Relaxed point defects in InP2Ga (R3m)

Each is one defect in a periodic cell, named by the atoms that it adds and removes. Nearby atoms may have rearranged, and its site needn't be the most stable one. Unless it was free, the lattice is the bulk crystal's, which may come from another functional.

One In vacancy (Ga16In15P32, net moment 1 μB), relaxed in r2SCAN+rVV10:
63
Lattice="8.0002 -4.6189 -6.5682 0 9.2378 -6.5682 16.0004 9.2378 -6.5682" pbc="T T T"
P 18.023 10.361 -17.213
P 19.983 13.86 -17.19
Ga 21.991 12.695 -16.552
P 16.002 9.177 -14.13
P 20.021 9.23 -14.115
P 17.978 12.733 -14.122
In 14.55 15.106 -13.3
In 17.459 15.103 -13.295
In 16.002 11.498 -13.206
In 19.983 11.571 -13.169
In 13.988 8.064 -13.146
In 18.016 8.063 -13.145
P 8.002 4.711 -10.861
P 14.033 15.02 -10.705
P 13.981 1.123 -10.645
P 12.021 4.622 -10.622
P 16.002 4.562 -10.646
P 5.97 8.099 -10.57
P 10.032 8.099 -10.57
P 14.042 8.065 -10.587
P 17.961 8.064 -10.586
P 8.002 11.534 -10.614
P 12.056 11.532 -10.581
P 16.002 11.573 -10.63
Ga 10.013 3.458 -9.983
Ga 8.001 0.047 -9.88
Ga 14.013 3.42 -9.898
Ga 17.991 3.42 -9.898
Ga 12.048 6.933 -9.856
Ga 19.955 6.933 -9.856
Ga 8.002 6.973 -9.914
Ga 10.031 10.41 -9.868
Ga 12.045 13.864 -9.914
Ga 14.087 10.355 -9.85
Ga 17.916 10.354 -9.85
Ga 16 6.838 -9.746
P 5.998 3.49 -7.608
P 10.005 3.491 -7.608
P 14.026 3.497 -7.554
P 8.002 6.867 -7.562
P 8.002 0.049 -7.526
P 11.983 -0.007 -7.547
P 3.734 6.867 -7.514
P 12.271 6.867 -7.514
P 5.934 10.354 -7.519
P 10.069 10.354 -7.519
P 14.24 10.349 -7.402
In 12.021 2.334 -6.601
In 8.002 2.375 -6.6
In 5.878 5.797 -6.632
In 10.126 5.797 -6.631
In 3.897 9.185 -6.592
In 8.002 9.202 -6.628
In 12.106 9.185 -6.592
P 16.002 9.195 -6.614
In 6.03 -1.124 -6.545
In 9.973 -1.124 -6.545
P 1.971 5.782 -4.134
P 3.947 2.294 -4.013
Ga 5.972 1.172 -3.3
Ga 3.959 4.625 -3.345
Ga 8.002 4.604 -3.349
P 1.763 1.111 -0.834
